Relaxed structures from a DFT study of these cases:
- an O dangling bond (backed by one Ge) with added H near the interface of GeO2 on Ge(001) (model 2)
- an O dangling bond (backed by one Ge) near the interface of GeO2 on Ge(001) (model 2)

They can include metastable forms and reference structures, such as a clean host or a free molecule. Learned potentials proposed many of the starting structures, and made any amorphous part.

A periodic cell (Ge124H5O64, net moment 1 μB), relaxed in r2SCAN:
193
Lattice="11.3532 0 0 0 11.3532 0 -0.3471 0.6245 28.2975" pbc="T T T"
O 11.131 2.522 0.069
O 6.221 8.184 0.12
Ge 7.656 1.685 0.196
Ge 4.533 4.384 0.192
O 0.674 8.442 0.154
O 4.005 9.812 0.305
O 9.88 10.192 0.896
O 9.559 4.517 1.011
Ge 5.227 8.995 1.327
Ge 2.889 5.79 1.428
Ge 11.091 9.036 1.539
Ge 5.872 2.854 1.555
Ge 8.405 5.725 1.627
Ge 8.734 11.372 1.645
Ge 0.4 2.461 1.74
Ge 2.267 0.773 1.76
Ge 1.379 4.443 2.831
Ge 9.822 7.322 2.832
Ge 6.93 10.169 2.81
Ge 4.141 7.325 2.852
Ge 4.213 1.657 2.961
Ge 1.313 10.239 3.005
Ge 9.953 1.524 3.128
Ge 6.995 4.394 3.079
Ge 11.264 5.866 4.234
Ge 5.592 0.184 4.345
Ge 5.561 5.92 4.349
Ge 2.736 8.715 4.312
Ge 8.339 8.689 4.255
Ge 8.479 3.001 4.421
Ge 2.819 3.128 4.359
Ge 11.288 0.139 4.571
Ge 1.308 7.272 5.719
Ge 1.417 1.645 5.797
Ge 7.011 1.589 5.79
Ge 4.174 4.509 5.814
Ge 9.911 4.452 5.76
Ge 7.021 7.284 5.767
Ge 4.185 10.101 5.758
Ge 9.765 10.052 5.787
Ge 2.794 0.187 7.187
Ge -0.033 3.035 7.199
Ge 5.599 3.042 7.182
Ge 8.455 5.849 7.159
Ge 2.725 5.89 7.2
Ge 5.599 8.69 7.189
Ge 11.224 8.65 7.169
Ge 8.412 11.508 7.207
Ge 1.319 10.11 8.549
Ge 4.195 1.607 8.612
Ge 9.872 1.583 8.586
Ge 1.351 4.441 8.645
Ge 7.034 4.441 8.594
Ge 9.853 7.23 8.623
Ge 4.178 7.274 8.611
Ge 7.009 10.103 8.631
Ge 8.451 3.008 9.989
Ge 5.596 5.831 10.028
Ge 8.421 8.644 10.021
Ge 2.739 8.707 9.97
Ge -0.065 11.516 10.019
Ge 5.61 11.553 10.021
Ge 2.772 3.005 10.052
Ge -0.083 5.83 10.055
Ge 7.028 1.628 11.431
Ge 1.368 7.273 11.412
Ge 4.161 10.122 11.372
Ge 9.867 10.05 11.407
Ge 1.35 1.579 11.475
Ge 4.201 4.407 11.487
Ge 9.85 4.386 11.45
Ge 6.996 7.247 11.47
Ge 2.777 5.872 12.848
Ge -0.056 8.641 12.843
Ge 5.516 8.695 12.807
Ge 8.415 11.477 12.751
Ge -0.081 2.995 12.896
Ge 5.629 3.003 12.939
Ge 8.42 5.786 12.865
Ge 2.819 11.509 12.855
Ge 9.815 1.47 14.193
Ge 9.924 7.149 14.243
Ge 1.43 10.027 14.223
Ge 6.944 10.134 14.164
Ge 4.24 1.514 14.346
Ge 1.361 4.478 14.27
Ge 4.147 7.299 14.317
Ge 7.043 4.417 14.405
Ge 8.269 8.516 15.371
Ge 0.041 11.503 15.516
Ge 2.828 3.063 15.585
Ge 8.418 2.827 15.655
Ge 5.872 6.222 15.711
Ge -0.087 5.786 15.809
Ge 2.711 8.639 15.814
Ge 5.639 11.405 15.82
O 7.102 7.427 16.14
H 3.693 3.935 16.505
O 8.849 9.338 16.824
Ge 1.283 1.743 16.876
Ge 10.141 3.909 16.961
Ge 7.072 1.503 17.205
Ge 10.419 10.063 17.194
Ge 1.065 7.415 17.279
Ge 4.106 10.037 17.266
O 5.219 6.082 17.36
O 0.081 2.859 17.608
O -0.003 8.711 17.87
O 5.926 2.582 18.097
O 9.16 4.192 18.406
O 4.74 8.834 18.426
Ge 2.679 0.45 18.454
O 9.991 11.185 18.473
O 1.641 6.584 18.745
Ge 5.419 7.24 18.683
Ge 8.357 11.717 18.942
O 7.357 10.248 19.062
O 3.498 1.741 19.378
O 7.012 7.417 19.394
O 1.556 10.898 19.477
Ge 5.135 2.288 19.626
Ge 8.141 8.765 19.628
O 4.473 6.406 19.907
Ge 9.693 4.291 20.058
H 8.59 1.129 20.229
O 10.641 5.766 20.177
Ge 1.045 5.853 20.227
O 1.671 4.203 20.413
O 6.012 1.029 20.507
O 10.572 2.885 20.618
O 5.182 3.666 20.665
O 8.193 4.212 20.923
Ge 0.922 11.156 21.081
Ge 4.975 5.31 21.161
O 10.558 10.852 21.18
Ge 0.784 3.02 21.39
O 8.264 9.209 21.386
O 1.413 1.417 21.557
O 1.407 6.821 21.635
O 3.859 11.226 21.897
O 6.352 5.896 22.064
O 1.553 9.871 22.067
Ge 5.514 11.762 22.071
O 3.853 8.257 22.16
H 6.91 9.874 22.161
O 3.691 5.343 22.342
Ge 9.607 9.924 22.303
Ge 7.758 4.948 22.438
Ge 2.865 6.851 22.598
Ge 3.193 9.807 22.633
O 6.292 10.371 22.744
O 9.148 5.875 22.927
O 0.596 3.676 22.99
O 10.333 8.536 23.053
O 5.481 1.708 23.227
O 8.949 11.097 23.419
O 7.465 3.796 23.696
Ge 9.308 7.352 23.836
O 7.69 8.015 24.006
O 2.611 7.029 24.322
O 0.527 11.042 24.277
Ge 6.51 2.517 24.366
O 3.075 9.836 24.407
H 1.332 10.508 24.396
Ge 0.993 3.351 24.652
O 2.665 2.836 24.782
Ge 8.433 11.299 25.075
O 7.683 1.521 25.176
O 10.216 7.104 25.286
Ge 3.357 8.308 25.274
O 0.743 4.9 25.386
O 5.097 8.178 25.374
Ge 6.808 8.534 25.426
O -0.041 2.2 25.456
O 5.429 3.211 25.558
O 7.216 10.212 25.714
Ge 0.103 11.833 25.767
Ge 3.8 2.887 26.105
Ge 10.794 5.732 26.175
O 9.81 11.34 26.169
O 9.408 4.711 26.517
O 7.493 7.519 26.678
O 2.471 8.296 26.771
O 3.855 1.362 26.983
O 1.299 11.393 26.976
O 3.304 4.168 27.195
H 6.645 1.742 27.259
O 0.172 6.43 27.592
O 5.286 6.119 27.66
Ge 9.187 3.877 28.05
Ge 1.343 7.684 28.003
Ge 2.695 11.823 27.982
Ge 6.589 7.214 28.145

A periodic cell (Ge124H5O64, net moment 1 μB), relaxed in r2SCAN:
193
Lattice="11.3532 0 0 0 11.3532 0 -0.3471 0.6245 28.2975" pbc="T T T"
O 11.128 2.623 0.019
O 6.225 8.244 0.106
Ge 7.667 1.767 0.187
Ge 4.533 4.463 0.2
O 0.695 8.526 0.179
O 4.024 9.868 0.276
O 9.862 10.238 0.888
O 9.56 4.602 0.97
Ge 5.224 9.042 1.32
Ge 2.858 5.828 1.433
Ge 5.861 2.908 1.547
Ge 8.723 0.074 1.636
Ge 8.397 5.777 1.629
Ge 11.074 9.094 1.553
Ge 0.373 2.514 1.703
Ge 2.238 0.82 1.765
Ge 1.359 4.47 2.836
Ge 4.119 7.372 2.841
Ge 9.81 7.368 2.839
Ge 6.92 10.214 2.806
Ge 4.197 1.698 2.953
Ge 1.294 10.285 3.021
Ge 9.945 1.569 3.117
Ge 6.985 4.434 3.078
Ge 11.237 5.888 4.236
Ge 5.564 0.211 4.339
Ge 5.531 5.946 4.338
Ge 2.712 8.742 4.312
Ge 8.315 8.72 4.258
Ge 8.457 3.024 4.418
Ge 2.793 3.147 4.364
Ge 11.26 0.176 4.575
Ge 1.29 7.285 5.718
Ge 6.988 1.603 5.786
Ge 1.393 1.659 5.809
Ge 4.152 4.526 5.815
Ge 9.888 4.467 5.765
Ge 6.991 7.3 5.763
Ge 4.163 10.119 5.758
Ge 9.744 10.073 5.795
Ge 2.757 0.179 7.192
Ge -0.075 3.031 7.202
Ge 5.565 3.039 7.181
Ge 8.41 5.843 7.155
Ge 2.689 5.886 7.203
Ge 11.195 8.645 7.169
Ge 5.557 8.686 7.185
Ge 8.365 11.505 7.213
Ge 4.161 1.593 8.612
Ge 9.829 1.573 8.591
Ge 1.316 4.425 8.649
Ge 7 4.425 8.604
Ge 9.815 7.216 8.617
Ge 4.144 7.265 8.617
Ge 1.292 10.091 8.564
Ge 6.968 10.08 8.64
Ge 8.395 2.971 10.007
Ge 5.548 5.802 10.03
Ge 11.206 5.788 10.049
Ge 8.375 8.604 10.027
Ge 2.696 8.667 9.993
Ge 5.552 11.515 10.023
Ge 11.221 11.475 10.015
Ge 2.721 2.964 10.05
Ge 6.974 1.563 11.443
Ge 1.295 7.22 11.409
Ge 9.812 10.008 11.43
Ge 4.126 10.078 11.404
Ge 1.286 1.525 11.463
Ge 9.798 4.341 11.475
Ge 4.155 4.363 11.48
Ge 6.968 7.188 11.487
Ge 2.69 5.793 12.818
Ge 5.511 8.643 12.824
Ge 8.349 11.41 12.787
Ge -0.142 2.918 12.902
Ge 5.552 2.92 12.921
Ge 8.349 5.7 12.915
Ge -0.14 8.562 12.853
Ge 2.704 11.425 12.854
Ge 9.75 1.404 14.232
Ge 4.082 7.225 14.232
Ge 4.114 1.457 14.295
Ge 1.292 4.397 14.267
Ge 9.854 7.086 14.296
Ge 1.336 9.927 14.255
Ge 6.91 10.08 14.262
Ge 6.98 4.259 14.432
Ge 8.175 8.384 15.509
Ge 2.703 2.942 15.588
Ge 5.725 6.06 15.606
Ge -0.104 11.345 15.572
Ge 8.353 2.691 15.756
Ge -0.153 5.672 15.811
Ge 2.659 8.502 15.77
Ge 5.412 11.304 15.754
O 6.955 7.259 16.098
H 3.558 3.765 16.563
Ge 1.178 1.607 16.909
Ge 10.07 3.839 17.021
Ge 6.885 1.284 17.159
O 4.966 5.955 17.226
O 8.822 8.839 17.202
Ge 4 9.908 17.248
Ge 1.108 7.235 17.26
Ge 10.384 9.85 17.324
O -0.014 2.742 17.626
O 0.081 8.548 17.896
O 6.118 2.488 18.238
O 7.532 11.369 18.232
O 4.796 8.752 18.377
O 9.246 4.275 18.54
Ge 5.314 7.09 18.519
Ge 2.671 11.709 18.46
O 1.75 6.472 18.741
O 10.151 10.818 18.754
O 7.013 7.183 18.953
Ge 8.613 7.843 19.048
O 3.618 1.605 19.323
Ge 8.717 11.476 19.54
O 1.635 10.867 19.608
Ge 5.223 2.158 19.693
O 4.49 6.327 19.872
H 8.889 1.511 20.081
Ge 9.938 4.156 20.135
O 10.85 5.649 20.33
Ge 1.256 5.802 20.281
O 10.952 2.772 20.459
O 1.975 4.199 20.524
O 6.122 0.965 20.651
O 5.192 3.56 20.711
O 8.339 10.245 20.799
Ge 5.101 5.244 21.09
O 8.577 3.865 21.182
Ge 1.093 11.227 21.22
Ge 1.041 2.998 21.431
O 10.719 11.253 21.402
O 6.651 5.85 21.623
O 1.746 1.441 21.677
O 1.649 6.796 21.661
O 3.926 11.169 21.93
O 1.6 9.846 22.148
O 4.003 8.279 22.231
H 6.565 9.658 22.212
Ge 9.503 10.268 22.167
Ge 5.558 11.721 22.194
Ge 7.873 4.883 22.4
O 4.019 5.38 22.454
O 9.928 8.63 22.571
Ge 3.082 6.829 22.66
Ge 3.243 9.78 22.708
O 9.159 5.912 22.945
O 6.33 10.314 22.881
O 0.588 3.673 22.968
O 5.499 1.621 23.384
O 8.91 11.26 23.459
O 7.219 3.967 23.702
Ge 9.222 7.478 23.697
O 7.6 8.074 23.976
O 0.532 11.091 24.299
Ge 6.483 2.587 24.441
O 2.739 7.016 24.366
H 1.331 10.554 24.437
O 3.09 9.845 24.467
Ge 0.972 3.448 24.656
O 2.651 2.962 24.792
O 10.258 7.303 25.078
Ge 8.443 11.427 25.13
O 7.751 1.681 25.219
O 0.675 5.029 25.293
Ge 3.393 8.329 25.345
O 5.129 8.257 25.439
O -0.036 2.28 25.467
Ge 6.83 8.626 25.456
O 5.402 3.275 25.621
O 7.237 10.311 25.729
Ge 0.121 11.912 25.781
Ge 3.762 2.969 26.14
Ge 10.737 5.914 26.05
O 9.829 11.424 26.197
O 9.379 4.873 26.45
O 7.536 7.608 26.69
O 2.478 8.326 26.81
O 3.819 1.435 26.988
O 1.306 11.444 26.975
O 3.268 4.259 27.213
H 6.622 1.795 27.283
O 0.079 6.6 27.483
O 5.289 6.186 27.644
Ge 9.193 3.993 27.981
Ge 1.309 7.738 28.018
Ge 2.688 11.874 28.004
Ge 6.596 7.275 28.142

A periodic cell (Ge124H5O64, charge -1), relaxed in r2SCAN:
193
Lattice="11.3532 0 0 0 11.3532 0 -0.3471 0.6245 28.2975" pbc="T T T"
O 11.108 2.404 0.039
Ge 4.587 4.314 0.087
Ge 7.57 1.662 0.21
O 6.21 8.215 0.156
O 0.395 8.381 0.307
O 3.946 9.76 0.255
O 9.763 10.186 0.981
O 9.514 4.302 1.115
Ge 8.461 5.826 1.093
Ge 2.85 5.767 1.299
Ge 5.163 9.005 1.351
Ge 5.873 2.899 1.615
Ge 0.357 2.449 1.725
Ge 10.899 9.006 1.727
Ge 8.638 11.388 1.698
Ge 2.247 0.778 1.777
Ge 1.359 4.447 2.795
Ge 4.07 7.304 2.81
Ge 7.116 4.624 2.887
Ge 9.67 7.191 2.866
Ge 6.876 10.156 2.857
Ge 4.198 1.676 2.966
Ge 1.25 10.249 3.002
Ge 9.903 1.556 3.138
Ge 11.259 5.893 4.229
Ge 2.797 3.149 4.348
Ge 8.428 3.107 4.328
Ge 5.553 5.916 4.275
Ge 2.69 8.724 4.289
Ge 8.302 8.665 4.277
Ge 5.559 0.205 4.365
Ge 11.255 0.17 4.574
Ge 7.014 1.653 5.742
Ge 9.896 4.467 5.734
Ge 1.297 7.28 5.723
Ge 4.148 10.108 5.75
Ge 1.384 1.677 5.792
Ge 4.168 4.543 5.784
Ge 6.949 7.298 5.764
Ge 9.733 10.067 5.78
Ge 8.433 5.875 7.129
Ge 2.767 0.211 7.173
Ge 8.399 0.205 7.18
Ge -0.059 3.067 7.196
Ge 5.588 3.072 7.156
Ge 2.73 5.916 7.195
Ge 5.567 8.716 7.197
Ge 11.208 8.672 7.159
Ge 1.305 10.132 8.544
Ge 4.184 1.633 8.59
Ge 9.861 1.61 8.583
Ge 1.342 4.473 8.632
Ge 7.025 4.468 8.577
Ge 4.166 7.296 8.623
Ge 9.834 7.253 8.607
Ge 6.998 10.147 8.61
Ge 5.599 0.232 10.012
Ge 2.771 3.038 10.036
Ge 8.443 3.042 9.98
Ge -0.092 5.862 10.046
Ge 5.602 5.861 10.027
Ge 2.732 8.737 9.972
Ge 8.415 8.684 10.002
Ge -0.069 11.546 10.013
Ge 7.019 1.665 11.421
Ge 9.842 4.418 11.445
Ge 1.365 7.302 11.408
Ge 4.166 10.145 11.377
Ge 9.866 10.081 11.399
Ge 1.358 1.61 11.462
Ge 4.204 4.435 11.483
Ge 6.999 7.287 11.464
Ge 8.409 11.513 12.732
Ge 2.791 5.91 12.847
Ge -0.052 8.672 12.837
Ge 5.534 8.729 12.823
Ge -0.075 3.027 12.88
Ge 5.636 3.042 12.946
Ge 8.421 5.831 12.861
Ge 2.831 11.548 12.85
Ge 9.816 1.503 14.167
Ge 9.927 7.188 14.239
Ge 1.44 10.064 14.209
Ge 6.972 10.173 14.176
Ge 1.369 4.511 14.252
Ge 4.171 7.326 14.338
Ge 4.261 1.54 14.351
Ge 7.043 4.476 14.416
Ge 8.303 8.566 15.394
Ge 0.011 11.505 15.492
Ge 8.449 2.892 15.627
Ge 2.831 3.088 15.565
Ge -0.069 5.835 15.79
Ge 5.897 6.28 15.782
Ge 2.749 8.699 15.801
Ge 5.685 11.449 15.845
O 7.125 7.492 16.17
H 3.669 3.952 16.517
Ge 1.261 1.752 16.798
O 8.901 9.372 16.841
Ge 10.172 3.957 16.947
Ge 7.132 1.587 17.195
Ge 1.117 7.457 17.231
Ge 10.46 10.08 17.227
Ge 4.142 10.079 17.283
O 5.317 6.148 17.471
O 0.109 2.892 17.566
O 0.091 8.758 17.889
O 6.051 2.719 18.105
Ge 2.707 0.536 18.354
O 9.249 4.175 18.442
O 4.679 8.872 18.516
O 10.088 11.232 18.504
O 1.751 6.552 18.634
Ge 5.411 7.3 18.803
Ge 8.455 0.435 18.903
O 3.434 2.03 19.045
O 7.431 10.34 18.974
Ge 5.078 2.357 19.513
O 6.931 7.659 19.626
O 1.806 10.987 19.563
O 4.554 6.357 20.026
Ge 9.877 4.223 20.063
O 5.619 0.814 20.154
H 8.584 1.142 20.249
O 10.809 5.711 20.166
Ge 1.207 5.866 20.152
Ge 7.424 9.206 20.278
O 1.895 4.264 20.473
O 10.84 2.853 20.587
O 5.222 3.575 20.743
O 8.396 4.043 20.958
O 8.986 9.015 21.002
Ge 1.24 11.262 21.184
Ge 5.097 5.235 21.253
O 10.887 10.981 21.291
Ge 1.001 3.082 21.441
O 1.626 6.93 21.466
O 1.754 1.529 21.639
O 6.405 9.891 21.56
Ge 5.761 11.508 21.762
O 6.539 5.704 22.126
O 1.914 9.956 22.099
Ge 9.949 9.849 22.219
O 4.035 8.241 22.387
Ge 7.972 4.769 22.48
O 3.839 5.356 22.461
O 6.639 1.368 22.629
Ge 2.953 6.849 22.59
O 4.259 11.268 22.607
O 9.388 5.722 22.872
Ge 3.418 9.789 22.948
O 0.688 3.762 23.023
O 10.705 8.466 23.005
H 5.925 9.016 23.311
O 9.059 10.924 23.287
Ge 9.636 7.246 23.683
O 8.063 7.999 23.718
O 7.73 3.633 23.781
Ge 6.813 2.194 24.155
O 2.364 6.918 24.228
O 5.808 9.376 24.209
O 0.636 11.081 24.192
H 1.34 10.429 24.35
O 2.952 9.671 24.646
Ge 0.991 3.333 24.693
O 2.608 2.677 24.794
O 5.379 2.734 24.98
Ge 7.334 8.955 25.001
Ge 8.638 11.011 25.006
O 7.717 1.149 25.222
O 10.245 6.981 25.277
O -0.104 2.144 25.357
Ge 2.768 8.108 25.444
O 0.744 4.798 25.591
Ge 0.199 11.807 25.717
Ge 3.92 2.739 25.939
O 9.97 11.159 26.132
Ge 10.7 5.614 26.256
O 7.046 7.772 26.253
O 4.128 7.656 26.399
O 9.308 4.587 26.517
O 1.409 8.228 26.489
O 3.698 4.221 26.842
O 1.383 11.402 26.927
O 3.934 1.355 27.018
H 6.568 1.724 27.26
Ge 5.638 7.595 27.255
O -0.18 6.291 27.789
O 5.617 5.992 27.927
Ge 2.719 11.845 27.999
Ge 9.145 3.763 28.081
Ge 0.966 7.614 28.081

A periodic cell (Ge124H5O64, charge +1), relaxed in HSE06:
193
Lattice="11.3532 0 0 0 11.3532 0 -0.3471 0.6245 28.2975" pbc="T T T"
O 11.107 2.532 0.106
Ge 4.578 4.361 0.122
Ge 7.64 1.682 0.209
O 6.181 8.201 0.151
O 0.618 8.354 0.194
O 3.979 9.832 0.355
O 9.839 10.166 0.906
O 9.533 4.547 1.011
Ge 2.9 5.711 1.448
Ge 5.187 8.992 1.365
Ge 5.854 2.847 1.559
Ge 11.05 9.02 1.558
Ge 8.699 11.346 1.649
Ge 8.392 5.742 1.657
Ge 2.233 0.771 1.79
Ge 0.37 2.453 1.775
Ge 6.895 10.162 2.834
Ge 1.366 4.42 2.868
Ge 4.109 7.302 2.866
Ge 9.8 7.327 2.877
Ge 4.189 1.659 2.972
Ge 1.276 10.228 3.018
Ge 9.912 1.51 3.138
Ge 6.965 4.399 3.086
Ge 11.252 5.866 4.256
Ge 2.703 8.704 4.322
Ge 8.308 8.694 4.284
Ge 5.568 0.191 4.362
Ge 8.448 3.002 4.429
Ge 2.799 3.114 4.389
Ge 5.538 5.921 4.369
Ge 11.255 0.133 4.584
Ge 1.283 7.276 5.744
Ge 1.386 1.638 5.811
Ge 6.982 1.597 5.806
Ge 4.149 4.511 5.833
Ge 9.886 4.453 5.768
Ge 6.994 7.287 5.789
Ge 4.155 10.1 5.762
Ge 9.733 10.057 5.812
Ge 2.766 0.186 7.198
Ge 8.383 0.167 7.225
Ge -0.06 3.039 7.208
Ge 5.573 3.048 7.201
Ge 2.701 5.896 7.218
Ge 8.434 5.854 7.173
Ge 5.571 8.699 7.201
Ge 11.195 8.657 7.189
Ge 4.161 1.613 8.623
Ge 9.844 1.598 8.598
Ge 7.008 4.453 8.605
Ge 9.826 7.239 8.643
Ge 4.154 7.285 8.623
Ge 1.29 10.12 8.562
Ge 6.977 10.116 8.646
Ge 1.321 4.449 8.656
Ge 8.426 3.027 9.999
Ge 5.575 5.847 10.039
Ge 2.713 8.719 9.977
Ge 8.391 8.66 10.034
Ge -0.092 11.534 10.027
Ge 5.575 11.565 10.037
Ge 2.745 3.019 10.062
Ge -0.106 5.84 10.073
Ge 6.991 1.655 11.432
Ge 1.352 7.289 11.421
Ge 4.128 10.128 11.389
Ge 9.838 10.075 11.414
Ge 1.32 1.597 11.482
Ge 4.175 4.428 11.494
Ge 9.816 4.405 11.469
Ge 6.968 7.265 11.486
Ge 8.373 11.504 12.746
Ge -0.078 8.661 12.835
Ge 5.484 8.704 12.829
Ge -0.11 3.014 12.903
Ge 5.604 3.034 12.946
Ge 8.395 5.819 12.887
Ge 2.766 5.9 12.866
Ge 2.787 11.527 12.86
Ge 9.769 1.497 14.186
Ge 9.905 7.196 14.249
Ge 1.393 10.047 14.224
Ge 6.919 10.151 14.162
Ge 4.213 1.538 14.335
Ge 1.333 4.51 14.264
Ge 7 4.464 14.426
Ge 4.129 7.317 14.37
Ge 8.264 8.568 15.387
Ge -0.045 11.488 15.501
Ge 8.396 2.885 15.647
Ge 2.795 3.084 15.563
Ge -0.1 5.835 15.803
Ge 5.882 6.28 15.788
Ge 2.671 8.666 15.827
Ge 5.614 11.433 15.807
O 7.132 7.459 16.166
H 3.634 3.931 16.532
Ge 1.191 1.766 16.765
O 8.826 9.43 16.808
Ge 10.11 3.983 16.95
Ge 7.055 1.546 17.161
Ge 4.05 10.107 17.246
Ge 10.391 10.079 17.244
Ge 1.043 7.442 17.31
O 0.045 2.905 17.524
O 5.34 6.174 17.503
O -0.026 8.727 17.893
O 5.958 2.667 18.067
Ge 2.576 0.516 18.329
O 9.257 4.302 18.477
O 4.657 8.932 18.492
O 9.983 11.204 18.528
O 1.655 6.621 18.777
Ge 5.291 7.352 18.787
Ge 8.346 11.747 18.887
O 7.328 10.29 19.002
O 3.341 1.969 19.061
Ge 4.987 2.307 19.458
O 1.604 10.976 19.493
O 4.348 6.388 19.939
O 6.707 7.691 19.869
Ge 9.933 4.209 20.065
O 5.579 0.847 20.201
H 8.457 1.118 20.227
Ge 1.204 5.9 20.304
O 10.925 2.822 20.412
O 10.821 5.686 20.356
Ge 7.284 9.297 20.398
O 5.136 3.578 20.649
O 1.936 4.302 20.587
H 6.795 6.606 20.939
O 8.541 3.963 21.096
Ge 4.886 5.208 21.074
O 8.839 9.058 21.108
Ge 1.108 11.248 21.133
Ge 1.003 3.028 21.394
O 10.76 11.049 21.393
O 1.741 1.473 21.564
O 6.572 5.817 21.558
O 1.646 6.862 21.691
O 6.345 10.022 21.687
Ge 5.671 11.618 21.835
O 1.824 9.954 22.029
Ge 9.759 9.969 22.305
Ge 7.944 4.9 22.4
O 4.007 8.31 22.388
O 3.989 5.412 22.523
O 6.442 1.533 22.714
Ge 3.038 6.874 22.732
O 4.181 11.317 22.662
O 9.154 6.012 22.876
Ge 3.313 9.841 22.885
O 0.502 3.557 22.969
O 10.385 8.634 23.224
O 8.793 11.014 23.314
O 7.174 4.045 23.663
Ge 9.313 7.43 23.891
O 7.668 8.017 24.031
Ge 6.656 2.444 24.173
O 0.581 11.077 24.268
O 2.714 6.93 24.437
H 1.286 10.43 24.432
Ge 0.922 3.31 24.642
O 2.919 9.723 24.594
O 2.587 2.803 24.74
Ge 8.459 11.331 24.997
O 7.888 1.635 25.09
O 5.328 2.814 25.204
O 0.648 4.874 25.311
O 10.157 7.072 25.339
Ge 3.358 8.23 25.431
O 5.104 8.246 25.386
O -0.075 2.16 25.482
Ge 6.808 8.597 25.453
O 7.137 10.317 25.551
Ge 0.107 11.799 25.776
Ge 3.785 2.786 26
O 9.82 11.231 26.082
Ge 10.755 5.69 26.195
O 9.378 4.673 26.54
O 7.516 7.659 26.733
O 2.521 8.161 26.93
O 3.773 1.332 26.968
O 3.501 4.172 27.019
O 1.244 11.359 27.023
H 6.645 1.82 27.222
O 0.184 6.343 27.591
O 5.349 6.131 27.669
Ge 2.65 11.809 28.013
Ge 9.166 3.877 28.095
Ge 1.297 7.603 28.097
Ge 6.602 7.267 28.178
